Relaxed point defects in Zn2SiO4 (Pbca)

Each is one defect in a periodic cell, named by the atoms that it adds and removes. Nearby atoms may have rearranged, and its site needn't be the most stable one. Unless it was free, the lattice is the bulk crystal's, which may come from another functional.

In in place of one Si atom (InO64Si15Zn32, charge -1), loosely relaxed in r2SCAN:
112
Lattice="-6.1082 0 -9.6774 -6.1082 0 9.6774 -6.1082 10.9045 0" pbc="T T T"
Si -11.397 9.546 -8.478
Zn -9.535 7.177 -7.913
O -11.204 8.174 -7.588
O -9.728 5.303 -7.445
O -11.627 10.744 -7.389
O -7.136 2.701 -6.908
Zn -8.841 1.756 -6.604
Si -6.932 4.08 -6.022
Zn -10.079 4.74 -5.62
Zn -11.274 10.169 -5.57
O -5.622 3.974 -5.054
O -8.228 4.333 -5.07
O -9.595 9.373 -5.045
O -13.138 9.83 -5.014
O -12.668 6.952 -4.668
O -5.194 1.063 -4.617
O -8.698 1.503 -4.644
O -10.094 6.49 -4.626
Zn -7.049 0.712 -4.037
Zn -8.239 6.109 -4.027
Si -3.887 1.332 -3.684
Si -9.995 1.417 -3.66
Si -11.377 6.806 -3.69
Zn -5.784 3.654 -3.064
Zn -9.449 9.135 -3.078
Zn -11.906 3.746 -3.037
O -10.199 2.796 -2.792
O -11.146 8.162 -2.78
O -4.088 2.666 -2.747
O -3.643 0.106 -2.629
O -9.72 0.253 -2.552
O -11.653 5.619 -2.602
O -5.578 5.44 -2.537
O -6.692 0.106 -2.222
O -8.622 5.649 -2.186
O -7.185 2.63 -2.132
O -14.195 8.188 -2.048
O -8.131 8.206 -2.005
Zn -8.787 3.744 -1.832
Zn -12.498 9.145 -1.79
Zn -6.473 9.25 -1.701
Si -6.959 1.319 -1.157
Si -14.424 6.813 -1.175
Si -8.337 6.848 -1.094
Zn -3.989 0.686 -0.802
Zn -11.237 6.16 -0.771
Zn -5.183 6.205 -0.847
Zn -10.098 0.715 -0.704
O -8.227 1.028 -0.183
O -2.162 1.103 -0.188
O -11.776 1.491 -0.155
O -5.64 1.487 -0.208
O -13.119 6.486 -0.248
O -7.03 6.555 -0.17
O -15.711 6.9 -0.182
O -9.626 6.949 -0.095
O -8.654 3.899 0.133
O -11.269 4.33 0.15
O -2.613 3.967 0.152
O -12.655 9.408 0.172
O -10.066 9.833 0.22
O -5.208 4.392 0.254
O -6.609 9.469 0.257
O -16.206 9.838 0.264
Zn -13.133 4.682 0.701
Zn -7.05 4.778 0.781
Zn -14.329 10.131 0.815
Zn -8.255 10.233 0.855
Si -9.971 4.024 1.085
Si -3.897 4.103 1.152
Si -11.362 9.529 1.153
Zn -11.88 1.701 1.826
Zn -5.752 1.727 1.752
O -10.18 2.674 2.011
Zn -9.54 7.113 1.996
O -4.081 2.744 2.076
O -11.2 8.177 2.077
O -9.701 5.203 2.164
O -11.605 10.754 2.215
O -12.8 5.246 2.533
O -6.722 5.292 2.639
O -14.264 8.313 2.557
O -14.686 10.801 2.617
O -7.107 2.712 2.743
O -8.623 10.767 2.688
O -8.124 8.233 2.769
Zn -12.675 7.157 2.876
Zn -8.807 1.752 3.042
Zn -6.473 7.178 3.045
Si -14.414 9.556 3.644
Si -6.918 4.049 3.685
Si -8.342 9.54 3.744
Zn -10.038 4.664 4.007
Zn -11.246 10.243 4.052
O -9.828 6.547 4.567
O -13.113 9.87 4.575
O -5.616 3.943 4.658
O -8.206 4.251 4.654
O -9.635 9.418 4.746
O -13.037 7.116 4.773
O -8.703 1.469 5.015
O -5.183 1.088 5.086
Zn -8.214 6.123 5.532
Zn -7.044 0.695 5.612
In -11.348 6.946 5.819
Zn -9.49 9.266 6.783
O -11.09 8.323 7.287
O -8.596 5.641 7.384
O -6.747 0.208 7.462
O -7.16 2.78 7.653
Zn -8.882 3.767 7.85
Si -6.976 1.407 8.547

In in place of one Si atom (InO64Si15Zn32, charge +1), loosely relaxed in r2SCAN:
112
Lattice="-6.1082 0 -9.6774 -6.1082 0 9.6774 -6.1082 10.9045 0" pbc="T T T"
Si -11.342 9.582 -8.478
Zn -9.633 7.145 -7.904
O -11.201 8.219 -7.564
O -9.762 5.284 -7.509
O -11.446 10.772 -7.373
O -7.177 2.789 -7.041
Zn -8.859 1.819 -6.63
Si -6.946 4.13 -6.068
Zn -10.133 4.759 -5.695
Zn -11.228 10.088 -5.549
O -5.647 3.86 -5.131
O -8.26 4.366 -5.138
O -13.157 9.811 -5.052
O -9.476 9.353 -4.999
O -12.681 6.935 -4.681
O -5.186 1.004 -4.638
O -8.744 1.474 -4.638
O -10.09 6.483 -4.599
Zn -7.066 0.665 -4.082
Zn -8.338 5.982 -3.934
O -6.447 6.352 -3.906
Si -3.888 1.33 -3.713
Si -11.406 6.803 -3.684
Si -9.996 1.381 -3.595
Zn -5.807 3.642 -3.176
Zn -11.892 3.742 -3.073
Zn -9.526 9.177 -3.021
O -4.081 2.73 -2.865
O -5.764 5.569 -2.846
O -11.194 8.178 -2.803
O -10.199 2.764 -2.719
O -3.653 0.152 -2.608
O -11.694 5.625 -2.581
O -9.753 0.244 -2.454
O -6.726 0.124 -2.239
O -7.18 2.678 -2.166
O -8.762 5.628 -2.086
O -8.24 8.198 -1.979
O -14.203 8.178 -1.896
Zn -15.762 9.319 -1.856
Zn -8.798 3.728 -1.752
Zn -12.525 9.168 -1.818
Zn -6.615 9.208 -1.637
Si -6.939 1.365 -1.206
Zn -5.241 6.485 -1.143
Si -14.409 6.759 -1.093
Si -8.417 6.853 -1.045
Zn -3.965 0.729 -0.787
Zn -11.205 6.039 -0.757
Zn -10.068 1.018 -0.653
O -5.623 1.534 -0.27
O -7.017 6.598 -0.255
O -8.193 1.095 -0.183
O -2.158 1.118 -0.17
O -15.76 6.906 -0.196
O -11.806 1.503 -0.113
O -13.121 6.45 -0.09
O -9.666 6.936 -0.002
O -2.581 3.976 0.087
O -5.157 4.45 0.06
O -8.582 3.918 0.191
O -11.208 4.256 0.186
O -12.659 9.374 0.184
O -16.148 9.849 0.201
O -10.043 9.847 0.176
O -6.573 9.515 0.295
Zn -6.942 4.845 0.716
Zn -13.065 4.357 0.76
Zn -14.267 10.257 0.813
Zn -8.249 10.248 0.868
Si -3.903 4.126 1.037
Si -9.9 3.982 1.145
Si -11.329 9.577 1.115
Zn -5.805 1.854 1.657
Zn -12.781 7.105 1.843
Zn -11.856 1.701 1.897
O -10.095 2.568 1.974
O -4.095 2.766 1.976
Zn -9.58 7.075 2.114
O -11.211 8.239 2.077
O -11.6 10.858 2.102
O -9.73 5.156 2.235
O -12.775 5.3 2.515
O -6.723 5.302 2.607
O -14.25 8.031 2.728
O -8.153 8.264 2.737
O -14.423 10.646 2.695
O -8.618 10.818 2.687
O -7.129 2.714 2.772
Zn -8.755 1.638 3.041
Zn -6.519 7.199 3.033
Si -6.962 4.081 3.682
Si -14.28 9.358 3.697
Si -8.381 9.558 3.726
Zn -11.167 10.573 3.895
Zn -10.114 4.74 4.104
O -9.851 6.64 4.526
O -5.641 3.965 4.643
O -9.765 9.447 4.629
O -12.872 9.455 4.617
O -8.24 4.315 4.662
O -8.67 1.37 5.002
O -5.228 1.111 5.171
In -11.198 7.923 5.297
Zn -8.271 6.185 5.559
Zn -7.047 0.659 5.684
O -11.189 8.277 7.345
O -8.541 5.636 7.42
O -6.756 0.155 7.501
O -7.136 2.729 7.612
Zn -8.837 3.741 7.788
Si -6.978 1.388 8.557

In in place of one Si atom (InO64Si15Zn32, charge +3), loosely relaxed in r2SCAN:
112
Lattice="-6.1082 0 -9.6774 -6.1082 0 9.6774 -6.1082 10.9045 0" pbc="T T T"
Si -11.346 9.578 -8.478
Zn -9.617 7.152 -7.864
O -11.201 8.214 -7.562
O -9.758 5.283 -7.514
O -11.441 10.775 -7.38
O -7.169 2.766 -6.997
Zn -8.86 1.8 -6.636
Si -6.953 4.13 -6.08
Zn -10.161 4.732 -5.721
Zn -11.213 10.105 -5.559
O -8.268 4.4 -5.154
O -5.664 3.928 -5.099
O -13.149 9.804 -5.064
O -9.47 9.355 -4.997
O -12.715 6.941 -4.669
O -5.2 1.024 -4.632
O -8.746 1.472 -4.641
O -10.127 6.476 -4.621
Zn -7.08 0.645 -4.081
Zn -8.407 5.954 -3.953
O -6.462 6.318 -3.772
Si -3.887 1.336 -3.718
Si -11.43 6.81 -3.683
Si -9.997 1.373 -3.595
Zn -5.833 3.556 -3.192
Zn -11.888 3.738 -3.063
Zn -9.53 9.19 -3.021
O -4.082 2.741 -2.869
O -5.832 5.544 -2.797
O -11.193 8.176 -2.8
O -10.204 2.756 -2.717
O -3.649 0.163 -2.61
O -11.698 5.623 -2.586
O -9.759 0.229 -2.458
O -6.727 0.131 -2.232
O -7.198 2.68 -2.155
O -8.756 5.612 -2.111
O -8.205 8.173 -2.049
O -14.196 8.174 -1.906
Zn -12.524 9.178 -1.818
Zn -15.757 9.311 -1.848
Zn -8.829 3.709 -1.735
Zn -6.603 9.211 -1.63
Si -6.948 1.365 -1.192
Zn -5.176 6.479 -1.086
Si -14.391 6.764 -1.088
Si -8.392 6.851 -1.088
Zn -3.975 0.738 -0.791
Zn -11.192 6.065 -0.775
Zn -10.072 1.008 -0.659
O -5.624 1.563 -0.269
O -6.991 6.574 -0.304
O -8.199 1.095 -0.17
O -2.161 1.116 -0.174
O -15.726 6.92 -0.162
O -11.804 1.519 -0.107
O -13.1 6.444 -0.096
O -5.13 4.479 0.041
O -9.634 6.952 -0.043
O -2.561 3.962 0.088
O -8.567 3.926 0.196
O -11.183 4.278 0.169
O -12.667 9.373 0.182
O -16.159 9.844 0.192
O -10.046 9.852 0.161
O -6.585 9.496 0.302
Zn -13.043 4.385 0.725
Zn -6.926 4.843 0.71
Zn -14.28 10.246 0.819
Zn -8.255 10.256 0.859
Si -3.882 4.123 1.033
Si -9.891 3.998 1.144
Si -11.333 9.578 1.105
Zn -5.807 1.844 1.665
Zn -12.772 7.108 1.842
Zn -11.846 1.705 1.9
O -10.096 2.61 2.008
O -4.096 2.771 1.974
Zn -9.566 7.098 2.021
O -11.197 8.235 2.058
O -11.597 10.858 2.096
O -9.715 5.195 2.219
O -12.762 5.289 2.499
O -6.713 5.307 2.597
O -14.403 10.634 2.706
O -8.625 10.799 2.685
O -7.133 2.722 2.764
O -14.233 8.012 2.756
O -8.169 8.229 2.765
Zn -8.748 1.622 3.029
Zn -6.511 7.203 3.039
Si -6.965 4.086 3.672
Si -14.262 9.349 3.712
Si -8.383 9.543 3.727
Zn -11.168 10.591 3.891
Zn -10.114 4.724 4.061
O -5.658 3.963 4.649
O -8.256 4.345 4.638
O -9.929 6.611 4.605
O -12.845 9.412 4.627
O -9.766 9.449 4.634
O -8.673 1.386 4.996
O -5.23 1.116 5.17
In -11.21 7.996 5.297
Zn -8.298 6.193 5.575
Zn -7.048 0.735 5.713
O -8.562 5.636 7.433
O -11.183 8.227 7.367
O -6.744 0.149 7.51
O -7.139 2.712 7.593
Zn -8.828 3.734 7.789
Si -6.973 1.387 8.564

In in place of one Si atom (InO64Si15Zn32, atomic moments summing to 0.9 μB), loosely relaxed in r2SCAN:
112
Lattice="-6.1082 0 -9.6774 -6.1082 0 9.6774 -6.1082 10.9045 0" pbc="T T T"
Si -11.397 9.554 -8.461
Zn -9.552 7.173 -7.886
O -11.208 8.183 -7.565
O -9.729 5.296 -7.438
O -11.621 10.756 -7.375
O -7.136 2.705 -6.887
Zn -8.841 1.746 -6.603
Si -6.944 4.086 -6.011
Zn -10.115 4.717 -5.63
Zn -11.28 10.168 -5.559
O -8.247 4.354 -5.069
O -5.641 4.021 -5.025
O -9.593 9.376 -5.038
O -13.146 9.817 -5.004
O -10.121 6.501 -4.66
O -5.192 1.07 -4.615
O -8.701 1.501 -4.64
O -12.687 6.939 -4.649
Zn -8.293 6.123 -4.076
Zn -7.05 0.706 -4.039
Si -3.882 1.336 -3.685
Si -9.997 1.411 -3.656
Si -11.383 6.809 -3.688
Zn -9.453 9.149 -3.066
Zn -5.779 3.647 -3.044
Zn -11.907 3.74 -3.025
Zn -15.585 9.269 -2.864
O -4.08 2.684 -2.764
O -10.2 2.791 -2.788
O -11.144 8.166 -2.784
O -3.64 0.117 -2.621
O -11.615 5.612 -2.603
O -9.725 0.248 -2.546
O -5.545 5.444 -2.507
O -6.693 0.115 -2.22
O -8.554 5.636 -2.225
O -7.177 2.648 -2.121
O -14.189 8.182 -2.041
O -8.101 8.196 -2.047
Zn -8.797 3.741 -1.829
Zn -12.497 9.152 -1.793
Zn -6.471 9.263 -1.664
Si -6.955 1.326 -1.152
Si -14.413 6.814 -1.159
Si -8.309 6.842 -1.133
Zn -3.985 0.692 -0.795
Zn -11.239 6.159 -0.773
Zn -5.158 6.229 -0.806
Zn -10.097 0.723 -0.698
O -8.226 1.039 -0.181
O -2.158 1.107 -0.177
O -5.636 1.493 -0.204
O -13.106 6.488 -0.235
O -7.011 6.546 -0.195
O -15.694 6.909 -0.159
O -11.772 1.498 -0.142
O -9.604 6.946 -0.146
O -8.662 3.919 0.135
O -2.608 3.963 0.159
O -11.272 4.339 0.16
O -5.199 4.398 0.248
O -12.657 9.412 0.17
O -10.062 9.835 0.22
O -6.616 9.463 0.283
O -16.21 9.843 0.274
Zn -13.133 4.68 0.708
Zn -7.042 4.765 0.78
Zn -14.33 10.138 0.81
Zn -8.255 10.251 0.869
Si -9.972 4.049 1.095
Si -11.363 9.537 1.149
Si -3.893 4.097 1.155
Zn -11.873 1.711 1.836
Zn -5.754 1.723 1.758
Zn -9.509 7.15 1.888
O -10.184 2.716 2.05
O -4.084 2.742 2.083
O -11.189 8.175 2.063
O -9.709 5.248 2.159
O -11.611 10.75 2.222
O -12.803 5.252 2.545
O -6.72 5.292 2.637
O -14.267 8.297 2.57
O -14.661 10.798 2.624
O -7.116 2.715 2.734
O -8.646 10.746 2.708
Zn -12.668 7.158 2.825
O -8.138 8.205 2.795
Zn -8.807 1.747 3.042
Zn -6.472 7.175 3.062
Si -14.418 9.546 3.646
Si -6.933 4.048 3.679
Si -8.352 9.519 3.761
Zn -10.057 4.654 3.98
Zn -11.233 10.249 4.052
O -8.236 4.259 4.634
O -9.853 6.513 4.645
O -13.102 9.819 4.585
O -5.644 3.935 4.669
O -13.041 7.116 4.754
O -9.651 9.373 4.764
O -8.691 1.455 5.016
O -5.187 1.075 5.09
Zn -7.042 0.675 5.623
Zn -8.211 6.102 5.559
In -11.375 6.994 5.857
O -11.086 8.314 7.334
O -8.599 5.637 7.406
O -6.739 0.206 7.475
O -7.156 2.774 7.658
Zn -8.87 3.755 7.864
Si -6.97 1.408 8.559

In in place of one Si atom (InO64Si15Zn32, charge +2, atomic moments summing to 0.9 μB), loosely relaxed in r2SCAN:
112
Lattice="-6.1082 0 -9.6774 -6.1082 0 9.6774 -6.1082 10.9045 0" pbc="T T T"
Si -11.343 9.573 -8.479
Zn -9.617 7.15 -7.848
O -11.208 8.208 -7.57
O -9.735 5.278 -7.523
O -11.416 10.772 -7.381
O -7.174 2.755 -7.006
Zn -8.874 1.794 -6.638
Si -6.974 4.118 -6.087
Zn -10.193 4.721 -5.748
Zn -11.209 10.096 -5.556
O -8.296 4.365 -5.167
O -5.693 3.941 -5.094
O -13.145 9.794 -5.075
O -9.453 9.364 -4.997
O -10.149 6.483 -4.667
O -12.725 6.94 -4.671
O -5.209 1.023 -4.635
O -8.748 1.468 -4.639
Zn -7.09 0.615 -4.083
Zn -8.45 5.919 -3.989
Si -3.903 1.335 -3.715
O -6.471 6.317 -3.72
Si -11.431 6.812 -3.704
Si -9.996 1.368 -3.595
Zn -5.877 3.482 -3.228
Zn -11.886 3.749 -3.065
Zn -9.517 9.189 -3.023
O -4.102 2.742 -2.869
O -5.872 5.534 -2.79
O -11.184 8.177 -2.816
O -10.217 2.74 -2.702
O -3.661 0.162 -2.61
O -11.689 5.627 -2.599
O -9.768 0.217 -2.464
O -6.735 0.123 -2.233
O -7.223 2.67 -2.145
O -8.743 5.595 -2.132
O -8.189 8.158 -2.072
O -14.177 8.17 -1.92
Zn -12.502 9.171 -1.815
Zn -15.744 9.306 -1.827
Zn -8.847 3.704 -1.715
Zn -6.601 9.208 -1.635
Si -6.961 1.353 -1.19
Si -14.367 6.77 -1.084
Si -8.383 6.836 -1.114
Zn -5.146 6.471 -1.008
Zn -3.985 0.737 -0.788
Zn -11.179 6.055 -0.789
Zn -10.089 1.008 -0.673
O -5.641 1.55 -0.267
O -6.987 6.562 -0.321
O -8.218 1.089 -0.173
O -2.173 1.123 -0.173
O -11.815 1.523 -0.108
O -13.072 6.45 -0.098
O -9.624 6.949 -0.074
O -15.685 6.951 -0.146
O -5.118 4.507 0.03
O -2.556 3.955 0.08
O -10.047 9.843 0.145
O -8.572 3.93 0.207
O -11.186 4.269 0.159
O -12.667 9.393 0.18
O -16.152 9.845 0.196
O -6.579 9.51 0.297
Zn -13.043 4.387 0.723
Zn -6.926 4.832 0.716
Zn -14.28 10.254 0.83
Zn -8.259 10.254 0.849
Si -3.878 4.127 1.022
Si -9.9 4.001 1.149
Si -11.327 9.581 1.099
Zn -5.808 1.847 1.666
Zn -12.765 7.102 1.847
Zn -11.85 1.7 1.901
O -10.106 2.609 2.01
O -4.101 2.779 1.967
Zn -9.556 7.104 1.972
O -11.192 8.231 2.037
O -11.572 10.863 2.09
O -9.743 5.204 2.215
O -12.782 5.28 2.497
O -6.696 5.296 2.598
O -14.23 8.013 2.749
O -8.171 8.229 2.748
O -14.37 10.64 2.717
O -8.599 10.807 2.669
O -7.142 2.717 2.759
Zn -8.756 1.626 3.029
Zn -6.521 7.195 3.047
Si -6.981 4.081 3.673
Si -14.246 9.342 3.713
Si -8.375 9.549 3.705
Zn -11.223 10.583 3.899
Zn -10.126 4.736 4.062
O -5.672 3.945 4.649
O -8.266 4.332 4.636
O -12.826 9.384 4.61
O -9.759 9.484 4.608
O -9.954 6.583 4.668
O -8.692 1.398 4.997
O -5.234 1.125 5.17
In -11.186 8.033 5.312
Zn -8.297 6.178 5.582
Zn -7.048 0.903 5.767
O -11.174 8.226 7.388
O -6.754 0.151 7.509
O -8.563 5.636 7.453
O -7.152 2.688 7.561
Zn -8.837 3.734 7.786
Si -6.986 1.38 8.568
